Relaxed structures: P3121 Se(10-10) on C2/m MnPS3(001)

4 cells of Se(10-10) on 3 of MnPS3(001), with [2-423] along [010]; the film is strained by +4.8% and +3.8% in the plane and −4.2% along its normal. The learned potential PET-MAD placed the film on the substrate, for up to three pairs of terminations. DFT then relaxed up to 6 Å on each side of the interface, with the rest of the substrate held and the rest of the film rigid, and the same atoms of each slab alone.

The interface (Mn18P18S54Se72), relaxed in r2SCAN+rVV10:
162
Lattice="0 10.4383 0 -9.0411 5.2192 0 0 0 53.76" pbc="T T F"
S -2.995 3.523 7.369
S -5.934 5.219 7.377
S -9.023 6.915 7.369
S -2.995 6.915 7.369
S -6.009 8.742 7.369
S -8.947 10.438 7.377
S -2.92 10.438 7.377
S -6.009 12.134 7.369
S -9.023 13.962 7.369
P -3.972 5.219 7.888
P -6.986 10.438 7.888
P -0.959 10.438 7.888
Mn -0.961 3.475 8.986
Mn -6.989 6.963 8.986
Mn -0.961 6.963 8.986
Mn -3.975 8.694 8.986
Mn -3.975 12.182 8.986
Mn -6.989 13.913 8.986
P -3.978 5.219 10.083
P -6.992 10.438 10.083
P -0.964 10.438 10.083
S -1.941 1.696 10.603
S -4.955 3.523 10.603
S -8.044 5.219 10.595
S -2.017 5.219 10.595
S -4.955 6.915 10.603
S -7.968 8.742 10.603
S -1.941 8.742 10.603
S -5.03 10.438 10.595
S -7.968 12.134 10.603
S -1.008 3.523 13.865
S -3.946 5.219 13.873
S -7.035 6.915 13.865
S -1.008 6.915 13.865
S -4.022 8.742 13.865
S -6.96 10.438 13.873
S -0.932 10.438 13.873
S -4.022 12.134 13.865
S -7.035 13.962 13.865
P -8.012 5.219 14.385
P -1.985 5.219 14.385
P -4.998 10.438 14.385
Mn -1.988 1.744 15.482
Mn -5.001 3.475 15.482
Mn -5.001 6.963 15.482
Mn -8.015 8.694 15.482
Mn -1.988 8.694 15.482
Mn -8.015 12.182 15.482
P -8.018 5.219 16.58
P -1.99 5.219 16.58
P -5.004 10.438 16.58
S -2.967 3.523 17.099
S -6.057 5.219 17.091
S -0.029 5.219 17.091
S -8.995 6.915 17.099
S -2.967 6.915 17.099
S -5.981 8.742 17.099
S -3.043 10.438 17.091
S -5.981 12.134 17.099
S -8.995 13.962 17.099
S -2.034 1.7 20.359
S -5.045 3.519 20.365
S -7.99 5.22 20.373
S -1.967 5.217 20.369
S -5.047 6.918 20.364
S -8.061 8.735 20.358
S -2.034 8.736 20.353
S -4.981 10.439 20.362
S -8.062 12.138 20.354
P -6.025 5.218 20.889
P -9.04 10.436 20.877
P -3.015 10.435 20.871
Mn -0.003 1.747 21.982
Mn -3.01 3.477 21.985
Mn -3.016 6.962 21.982
Mn -6.029 8.696 21.98
Mn 0.001 8.693 21.973
Mn -6.032 12.185 21.975
P -6.028 5.22 23.091
P -9.035 10.441 23.073
P -3.019 10.43 23.066
S -0.973 3.526 23.616
S -4.064 5.219 23.607
S -7.011 6.92 23.61
S -0.975 6.922 23.588
S -3.997 8.736 23.602
S -1.058 10.435 23.575
S -7.072 10.453 23.578
S -3.99 12.134 23.59
S -7.012 13.96 23.614
Se -2.372 6.489 26.761
Se -6.93 8.968 26.849
Se -0.039 10.432 26.797
Se -4.675 12.979 26.779
Se -2.446 2.873 27.52
Se -6.885 5.51 27.636
Se -0.159 6.772 27.553
Se -4.707 9.371 27.587
Se -3.905 7.258 28.429
Se -8.469 9.855 28.436
Se -1.654 11.194 28.388
Se -6.177 13.787 28.446
Se -3.612 4.441 30.383
Se -8.137 7.054 30.381
Se -1.348 8.366 30.381
Se -5.881 10.958 30.381
Se -1.391 4.845 31.199
Se -5.91 7.451 31.194
Se -3.656 11.361 31.184
Se -8.168 13.981 31.201
Se -0.637 2.717 32.007
Se -5.158 5.326 32.007
Se -2.897 9.241 32.007
Se -7.418 11.85 32.007
Se -2.512 6.408 33.936
Se -7.032 9.018 33.936
Se -0.252 10.322 33.936
Se -4.772 12.932 33.936
Se -2.535 2.871 34.759
Se -7.055 5.48 34.759
Se -0.275 6.785 34.759
Se -4.795 9.395 34.759
Se -4.027 7.283 35.584
Se -8.548 9.893 35.584
Se -1.767 11.198 35.584
Se -6.288 13.807 35.584
Se -3.642 4.451 37.513
Se -8.162 7.061 37.513
Se -1.382 8.365 37.513
Se -5.902 10.975 37.513
Se -1.405 4.828 38.337
Se -5.925 7.438 38.337
Se -3.665 11.352 38.337
Se -8.185 13.961 38.337
Se -0.637 2.717 39.162
Se -5.158 5.326 39.162
Se -2.897 9.241 39.162
Se -7.418 11.85 39.162
Se -2.512 6.408 41.091
Se -7.032 9.018 41.091
Se -0.252 10.322 41.091
Se -4.772 12.932 41.091
Se -2.535 2.871 41.914
Se -7.055 5.48 41.914
Se -0.275 6.785 41.914
Se -4.795 9.395 41.914
Se -4.022 7.286 42.722
Se -8.542 9.896 42.722
Se -1.762 11.2 42.722
Se -6.282 13.81 42.722
Se -3.682 4.447 44.726
Se -8.203 7.057 44.726
Se -1.422 8.361 44.726
Se -5.942 10.971 44.726
Se -1.485 4.837 45.609
Se -6.006 7.447 45.609
Se -3.745 11.361 45.609
Se -8.266 13.97 45.609
Se -0.641 2.767 46.362
Se -5.162 5.377 46.362
Se -2.901 9.291 46.362
Se -7.422 11.9 46.362

The strained slab of P3121 Se(10-10) alone (Se72), relaxed in r2SCAN+rVV10:
72
Lattice="0 10.4383 0 -9.0411 5.2192 0 0 0 33.6" pbc="T T F"
Se -2.413 6.405 7.035
Se -6.934 9.015 7.035
Se -0.15 10.325 7.034
Se -4.672 12.935 7.034
Se -2.466 2.836 7.833
Se -6.986 5.445 7.834
Se -0.206 6.747 7.832
Se -4.727 9.357 7.832
Se -3.948 7.226 8.668
Se -8.47 9.836 8.668
Se -1.687 11.142 8.666
Se -6.209 13.751 8.666
Se -3.621 4.426 10.627
Se -8.142 7.035 10.627
Se -1.361 8.34 10.627
Se -5.881 10.95 10.627
Se -1.397 4.832 11.432
Se -5.917 7.441 11.432
Se -3.657 11.355 11.432
Se -8.177 13.965 11.432
Se -0.631 2.713 12.264
Se -5.152 5.322 12.264
Se -2.891 9.237 12.264
Se -7.412 11.846 12.264
Se -2.506 6.404 14.193
Se -7.026 9.014 14.193
Se -0.245 10.319 14.193
Se -4.766 12.928 14.193
Se -2.529 2.867 15.017
Se -7.049 5.476 15.017
Se -0.268 6.781 15.017
Se -4.789 9.391 15.017
Se -4.021 7.28 15.842
Se -8.542 9.889 15.842
Se -1.761 11.194 15.842
Se -6.282 13.804 15.842
Se -3.636 4.447 17.771
Se -8.156 7.057 17.771
Se -1.375 8.361 17.771
Se -5.896 10.971 17.771
Se -1.398 4.824 18.594
Se -5.919 7.434 18.594
Se -3.659 11.348 18.594
Se -8.179 13.958 18.594
Se -0.631 2.713 19.42
Se -5.152 5.322 19.42
Se -2.891 9.237 19.42
Se -7.412 11.846 19.42
Se -2.506 6.404 21.349
Se -7.026 9.014 21.349
Se -0.245 10.319 21.349
Se -4.766 12.928 21.349
Se -2.529 2.867 22.172
Se -7.049 5.476 22.172
Se -0.268 6.781 22.172
Se -4.789 9.391 22.172
Se -4.016 7.282 22.979
Se -8.536 9.892 22.979
Se -1.755 11.196 22.979
Se -6.276 13.806 22.979
Se -3.676 4.443 24.984
Se -8.197 7.053 24.984
Se -1.416 8.358 24.984
Se -5.936 10.967 24.984
Se -1.479 4.833 25.867
Se -6 7.443 25.867
Se -3.739 11.357 25.867
Se -8.26 13.967 25.867
Se -0.635 2.763 26.62
Se -5.155 5.373 26.62
Se -2.895 9.287 26.62
Se -7.416 11.897 26.62
